Relaxed surfaces of ZrPtGe (Pnma)

Miller indices refer to the conventional cell with roughly a = 6.7 Å, b = 4.0 Å, c = 7.7 Å. A slab's termination, or an adsorbate's site, needn't be the most stable one. Unless it was free, the lattice is the bulk crystal's, which may come from another functional.

A (210) slab (20 Ge, 20 Pt and 20 Zr atoms), relaxed in r2SCAN:
60
Lattice="7.699 0 0 0 10.4119 0 0 0 26.5812" pbc="T T F"
Ge 4.796 0.381 7.434
Ge 6.753 5.587 7.434
Zr 6.213 2.917 7.807
Zr 5.336 8.123 7.807
Pt 4.362 5.152 8.249
Pt 7.187 10.358 8.249
Ge 0.99 1.937 8.292
Ge 2.859 7.143 8.292
Pt 3.417 2.299 8.433
Pt 0.432 7.505 8.433
Zr 1.451 4.665 8.652
Zr 2.399 9.871 8.652
Ge 4.79 3.438 10.159
Ge 6.759 8.644 10.159
Zr 5.296 0.667 10.264
Zr 6.253 5.873 10.264
Pt 7.27 2.828 10.479
Pt 4.278 8.034 10.479
Pt 0.551 0.168 10.919
Pt 3.299 5.374 10.919
Zr 2.398 2.368 11.155
Zr 1.451 7.574 11.155
Ge 0.892 4.813 11.361
Ge 2.957 10.019 11.361
Ge 6.781 1.258 12.665
Ge 4.767 6.464 12.665
Zr 5.276 3.708 12.81
Zr 6.272 8.914 12.81
Pt 4.344 0.74 13.147
Pt 7.205 5.946 13.147
Pt 0.494 3.214 13.435
Pt 3.355 8.42 13.435
Zr 1.427 0.245 13.771
Zr 2.423 5.451 13.771
Ge 2.932 2.695 13.916
Ge 0.918 7.901 13.916
Ge 6.807 4.347 15.22
Ge 4.742 9.553 15.22
Zr 6.248 1.586 15.426
Zr 5.301 6.792 15.426
Pt 4.4 3.785 15.662
Pt 7.148 8.991 15.662
Pt 3.421 1.125 16.102
Pt 0.429 6.331 16.102
Zr 1.446 3.286 16.317
Zr 2.403 8.492 16.317
Ge 0.94 0.515 16.422
Ge 2.909 5.721 16.422
Zr 6.249 4.494 17.929
Zr 5.3 9.7 17.929
Pt 7.267 1.654 18.148
Pt 4.282 6.86 18.148
Ge 4.84 2.016 18.29
Pt 3.337 4.007 18.332
Ge 6.709 7.222 18.29
Pt 0.512 9.213 18.332
Zr 2.363 1.036 18.774
Zr 1.486 6.242 18.774
Ge 0.947 3.572 19.147
Ge 2.903 8.778 19.147

A (101) slab (12 Ge, 12 Pt and 12 Zr atoms), relaxed in r2SCAN:
36
Lattice="3.9867 0 0 0 10.2033 0 0 0 28.8086" pbc="T T F"
Ge 0.997 0.305 7.396
Zr 2.99 2.366 7.809
Zr 0.997 7.688 8.056
Ge 0.997 4.225 8.306
Pt 2.99 5.684 8.443
Pt 2.99 9.885 8.898
Pt 0.997 1.742 9.733
Ge 2.99 7.63 10.034
Pt 0.997 6.089 10.498
Zr 2.99 3.877 10.75
Zr 0.997 9.218 11.096
Ge 2.99 1.103 11.183
Ge 0.997 4.701 12.562
Zr 2.99 6.817 12.695
Zr 0.997 1.962 12.923
Pt 2.99 9.952 13.335
Ge 0.997 8.435 13.785
Pt 2.99 4.088 13.983
Pt 0.997 6.115 14.825
Ge 2.99 1.768 15.024
Pt 0.997 0.251 15.474
Zr 2.99 8.241 15.885
Zr 0.997 3.386 16.114
Ge 2.99 5.503 16.247
Ge 0.997 9.1 17.626
Zr 2.99 0.985 17.712
Zr 0.997 6.326 18.058
Pt 2.99 4.114 18.311
Ge 0.997 2.574 18.774
Pt 2.99 8.462 19.076
Pt 0.997 0.318 19.911
Pt 0.997 4.519 20.366
Ge 2.99 5.979 20.503
Zr 2.99 2.515 20.753
Zr 0.997 7.837 21
Ge 2.99 9.898 21.413

A (112) slab (20 Ge, 20 Pt and 20 Zr atoms), relaxed in r2SCAN:
60
Lattice="7.7927 0 0 -3.7134 10.3059 0 0 0 26.596" pbc="T T F"
Ge -0.809 7.754 7.443
Ge 2.449 4.991 7.502
Pt 0.683 9.745 7.834
Zr 4.413 6.881 7.952
Zr 6.603 1.79 8.146
Pt 1.449 2.801 8.233
Pt 4.787 4.034 8.271
Ge 3.775 1.76 8.41
Zr -0.406 5.15 8.504
Ge 3.139 9.311 8.51
Zr -2.039 10.102 8.597
Pt 1.583 7.166 8.659
Pt -1.162 7.585 10.038
Ge 5.071 5.585 10.209
Ge 0.1 2.912 10.271
Zr 2.394 4.7 10.388
Zr 0.87 9.814 10.47
Pt 7.383 0.425 10.666
Pt 2.477 1.719 10.724
Zr 5.208 2.753 10.941
Zr 3.692 7.885 11.046
Ge 1.09 7.046 11.212
Pt -0.481 5.062 11.432
Ge -1.797 9.639 11.397
Pt 4.582 5.257 12.624
Ge 5.858 0.673 12.702
Ge 2.977 3.282 12.693
Zr 0.337 2.418 12.999
Zr -1.182 7.493 13.047
Pt 1.712 8.525 13.229
Pt -3.386 9.81 13.367
Zr 3.221 0.536 13.549
Zr 1.702 5.611 13.597
Ge -0.937 4.747 13.903
Ge 3.974 7.356 13.894
Pt 5.25 2.772 13.972
Pt 2.52 2.967 15.164
Ge 0.123 8.695 15.199
Ge 0.949 0.983 15.384
Zr 6.14 0.144 15.55
Zr 4.625 5.276 15.655
Pt -0.438 6.31 15.872
Pt 2.45 7.604 15.93
Zr -2.544 8.52 16.126
Zr -0.354 3.329 16.208
Ge 1.94 5.116 16.325
Ge 4.761 2.444 16.387
Pt 3.201 0.444 16.558
Pt 0.457 0.863 17.937
Zr 0.366 8.232 17.999
Zr 2.446 2.879 18.092
Ge 2.98 9.023 18.086
Ge -1.736 6.269 18.186
Pt 5.045 3.995 18.326
Pt 0.591 5.228 18.363
Zr 3.229 6.239 18.45
Zr 5.419 1.147 18.644
Pt -2.357 8.589 18.762
Ge -0.409 3.037 19.094
Ge 2.849 0.275 19.153

A (100) slab (8 Ge, 8 Pt and 8 Zr atoms), relaxed in r2SCAN with the first 10 atoms held:
24
Lattice="3.9867 0 0 0 7.699 0 0 0 28.0277" pbc="T T F"
Pt 0.997 7.204 11.632
Ge 2.99 0.931 12.311
Ge 0.997 4.78 12.369
Pt 2.99 3.355 13.048
Zr 2.99 6.289 13.832
Zr 0.997 1.41 14.196
Pt 0.997 4.344 14.979
Ge 2.99 2.919 15.659
Ge 0.997 6.768 15.717
Pt 2.99 0.495 16.396
Zr 0.997 1.421 7.797
Ge 2.99 2.911 8.646
Pt 0.997 4.315 8.79
Ge 0.997 6.734 8.859
Pt 2.99 0.459 9.686
Zr 2.99 5.341 10.465
Zr 0.997 2.407 10.846
Zr 2.99 5.292 17.182
Zr 0.997 2.358 17.562
Pt 0.997 7.24 18.342
Ge 2.99 0.965 19.168
Pt 2.99 3.384 19.238
Ge 0.997 4.788 19.382
Zr 2.99 6.278 20.231
